Relaxed structures: Rb2Pt3Se4

In Rb2Pt3Se4, one Rb atom in 8 was replaced by K or Ba. All runs used one cell of 36 atoms, in which the atoms and the lattice relaxed.

Rb2Pt3Se4 (Fmmm), relaxed in PBEsol:
{"group": "Fmmm", "cell": {"a": 6.568, "b": 11.274, "c": 13.117}, "sites": [["Pt", "4a", 0, 0, 0], ["Pt", "8e", 0.25, 0.25, 0], ["Rb", "8i", 0, 0, 0.3572], ["Se", "16m", 0, 0.1674, 0.1202]]}

Rb2Pt3Se4 (Fmmm), relaxed in r2SCAN+SOC:
{"group": "Fmmm", "cell": {"a": 6.589, "b": 11.345, "c": 13.424}, "sites": [["Pt", "4a", 0, 0, 0], ["Pt", "8e", 0.25, 0.25, 0], ["Rb", "8i", 0, 0, 0.3564], ["Se", "16m", 0, 0.1668, 0.1183]]}

K substituting for Rb in Rb2Pt3Se4 (Fmmm), 1 in 8, relaxed in r2SCAN:
{"group": "Imm2", "cell": {"a": 11.354, "b": 13.176, "c": 13.345}, "sites": [["K", "2b", 0, 0.5, 0.1373], ["Pt", "2a", 0, 0, 0.501], ["Pt", "2b", 0, 0.5, 0.4998], ["Pt", "4d", 0, 0.2506, 0.0005], ["Pt", "8e", 0.2494, 0.3753, 0.0009], ["Pt", "8e", 0.25, 0.1251, 0.9996], ["Rb", "2a", 0, 0, 0.1441], ["Rb", "2a", 0, 0, 0.8567], ["Rb", "2b", 0, 0.5, 0.8548], ["Rb", "4d", 0, 0.2499, 0.6436], ["Rb", "4d", 0, 0.2507, 0.356], ["Se", "4c", 0.1662, 0.5, 0.3806], ["Se", "4c", 0.1667, 0, 0.3821], ["Se", "4c", 0.167, 0.5, 0.6184], ["Se", "4c", 0.1671, 0, 0.6198], ["Se", "8e", 0.1666, 0.2506, 0.8814], ["Se", "8e", 0.1668, 0.2497, 0.1191]]}

K substituting for Rb in Rb2Pt3Se4 (Fmmm), 1 in 8, relaxed in PBEsol:
{"group": "Imm2", "cell": {"a": 11.271, "b": 13.117, "c": 13.07}, "sites": [["K", "2b", 0, 0.5, 0.1369], ["Pt", "2a", 0, 0, 0.5011], ["Pt", "2b", 0, 0.5, 0.4998], ["Pt", "4d", 0, 0.2506, 0.0005], ["Pt", "8e", 0.2494, 0.3753, 0.0009], ["Pt", "8e", 0.25, 0.3749, 0.4995], ["Rb", "2a", 0, 0, 0.1433], ["Rb", "2a", 0, 0, 0.8576], ["Rb", "2b", 0, 0.5, 0.8558], ["Rb", "4d", 0, 0.2499, 0.6427], ["Rb", "4d", 0, 0.2508, 0.3569], ["Se", "4c", 0.1667, 0.5, 0.3786], ["Se", "4c", 0.1673, 0, 0.3803], ["Se", "4c", 0.1676, 0.5, 0.6202], ["Se", "4c", 0.1676, 0, 0.6218], ["Se", "8e", 0.1671, 0.2507, 0.8795], ["Se", "8e", 0.1673, 0.2495, 0.121]]}

K substituting for Rb in Rb2Pt3Se4 (Fmmm), 1 in 8, relaxed in r2SCAN+SOC:
{"group": "Imm2", "cell": {"a": 11.342, "b": 13.158, "c": 13.373}, "sites": [["K", "2b", 0, 0.5, 0.1372], ["Pt", "2a", 0, 0, 0.501], ["Pt", "2b", 0, 0.5, 0.4998], ["Pt", "4d", 0, 0.2507, 0.0005], ["Pt", "8e", 0.2494, 0.3753, 0.0009], ["Pt", "8e", 0.25, 0.1251, 0.9996], ["Rb", "2a", 0, 0, 0.1441], ["Rb", "2a", 0, 0, 0.8567], ["Rb", "2b", 0, 0.5, 0.8549], ["Rb", "4d", 0, 0.2499, 0.6436], ["Rb", "4d", 0, 0.2507, 0.356], ["Se", "4c", 0.1662, 0.5, 0.3806], ["Se", "4c", 0.1666, 0, 0.3821], ["Se", "4c", 0.1669, 0.5, 0.6184], ["Se", "4c", 0.167, 0, 0.6198], ["Se", "8e", 0.1665, 0.2506, 0.8814], ["Se", "8e", 0.1667, 0.2497, 0.1192]]}

K substituting for Rb in Rb2Pt3Se4 (Fmmm), 1 in 8, relaxed in HSE06:
{"group": "Imm2", "cell": {"a": 11.318, "b": 13.251, "c": 13.632}, "sites": [["K", "2b", 0, 0.5, 0.1357], ["Pt", "2a", 0, 0, 0.501], ["Pt", "2b", 0, 0.5, 0.5], ["Pt", "4d", 0, 0.2506, 0.0005], ["Pt", "8e", 0.2495, 0.3753, 0.0009], ["Pt", "8e", 0.2499, 0.1251, 0.9999], ["Rb", "2a", 0, 0, 0.1457], ["Rb", "2a", 0, 0, 0.8555], ["Rb", "2b", 0, 0.5, 0.8527], ["Rb", "4d", 0, 0.2496, 0.6448], ["Rb", "4d", 0, 0.2515, 0.3543], ["Se", "4c", 0.1671, 0.5, 0.3847], ["Se", "4c", 0.1673, 0, 0.3859], ["Se", "4c", 0.1676, 0.5, 0.6149], ["Se", "4c", 0.1677, 0, 0.6161], ["Se", "8e", 0.1672, 0.2505, 0.8853], ["Se", "8e", 0.1673, 0.2498, 0.1156]]}

Ba substituting for Rb in Rb2Pt3Se4 (Fmmm), 1 in 8, relaxed in r2SCAN:
{"group": "Imm2", "cell": {"a": 11.253, "b": 13.186, "c": 13.401}, "sites": [["Ba", "2b", 0, 0.5, 0.1288], ["Pt", "2a", 0, 0, 0.5037], ["Pt", "2b", 0, 0.5, 0.4979], ["Pt", "4d", 0, 0.2546, 0.0015], ["Pt", "8e", 0.2462, 0.3775, 0.0032], ["Pt", "8e", 0.2492, 0.1264, 0.9979], ["Rb", "2a", 0, 0, 0.1446], ["Rb", "2a", 0, 0, 0.8581], ["Rb", "2b", 0, 0.5, 0.839], ["Rb", "4d", 0, 0.2474, 0.3596], ["Rb", "4d", 0, 0.2502, 0.6443], ["Se", "4c", 0.1664, 0.5, 0.378], ["Se", "4c", 0.1666, 0, 0.3838], ["Se", "4c", 0.1678, 0, 0.6241], ["Se", "4c", 0.1685, 0.5, 0.616], ["Se", "8e", 0.1663, 0.2537, 0.881], ["Se", "8e", 0.1669, 0.2496, 0.1213]]}

Ba substituting for Rb in Rb2Pt3Se4 (Fmmm), 1 in 8, relaxed in PBEsol:
{"group": "Imm2", "cell": {"a": 11.145, "b": 13.119, "c": 13.133}, "sites": [["Ba", "2b", 0, 0.5, 0.1273], ["Pt", "2a", 0, 0, 0.5045], ["Pt", "2b", 0, 0.5, 0.4979], ["Pt", "4d", 0, 0.2558, 0.0016], ["Pt", "8e", 0.2452, 0.3779, 0.0037], ["Pt", "8e", 0.2491, 0.1265, 0.9975], ["Rb", "2a", 0, 0, 0.1438], ["Rb", "2a", 0, 0, 0.8589], ["Rb", "2b", 0, 0.5, 0.8393], ["Rb", "4d", 0, 0.2478, 0.3598], ["Rb", "4d", 0, 0.25, 0.6433], ["Se", "4c", 0.167, 0.5, 0.3758], ["Se", "4c", 0.1671, 0, 0.3824], ["Se", "4c", 0.1687, 0, 0.6266], ["Se", "4c", 0.1697, 0.5, 0.6176], ["Se", "8e", 0.167, 0.254, 0.8789], ["Se", "8e", 0.1677, 0.249, 0.1233]]}

Ba substituting for Rb in Rb2Pt3Se4 (Fmmm), 1 in 8, relaxed in r2SCAN+SOC:
{"group": "Imm2", "cell": {"a": 11.242, "b": 13.166, "c": 13.431}, "sites": [["Ba", "2b", 0, 0.5, 0.1289], ["Pt", "2a", 0, 0, 0.5036], ["Pt", "2b", 0, 0.5, 0.498], ["Pt", "4d", 0, 0.2543, 0.0015], ["Pt", "8e", 0.2464, 0.3776, 0.0031], ["Pt", "8e", 0.249, 0.1265, 0.998], ["Rb", "2a", 0, 0, 0.1445], ["Rb", "2a", 0, 0, 0.8578], ["Rb", "2b", 0, 0.5, 0.8393], ["Rb", "4d", 0, 0.2476, 0.3594], ["Rb", "4d", 0, 0.2504, 0.6442], ["Se", "4c", 0.1663, 0.5, 0.3781], ["Se", "4c", 0.1666, 0, 0.3837], ["Se", "4c", 0.1678, 0, 0.624], ["Se", "4c", 0.1685, 0.5, 0.616], ["Se", "8e", 0.1662, 0.2538, 0.881], ["Se", "8e", 0.1668, 0.2499, 0.1213]]}

Ba substituting for Rb in Rb2Pt3Se4 (Fmmm), 1 in 8, relaxed in HSE06:
{"group": "Imm2", "cell": {"a": 11.234, "b": 13.243, "c": 13.66}, "sites": [["Ba", "2b", 0, 0.5, 0.1264], ["Pt", "2a", 0, 0, 0.504], ["Pt", "2b", 0, 0.5, 0.4985], ["Pt", "4d", 0, 0.254, 0.0013], ["Pt", "8e", 0.2468, 0.3774, 0.003], ["Pt", "8e", 0.249, 0.1266, 0.9986], ["Rb", "2a", 0, 0, 0.1458], ["Rb", "2a", 0, 0, 0.8565], ["Rb", "2b", 0, 0.5, 0.8355], ["Rb", "4d", 0, 0.2492, 0.3577], ["Rb", "4d", 0, 0.2505, 0.6458], ["Se", "4c", 0.1666, 0, 0.3875], ["Se", "4c", 0.1672, 0.5, 0.3825], ["Se", "4c", 0.1689, 0, 0.6205], ["Se", "4c", 0.1691, 0.5, 0.6131], ["Se", "8e", 0.1669, 0.2538, 0.8847], ["Se", "8e", 0.167, 0.2505, 0.1178]]}
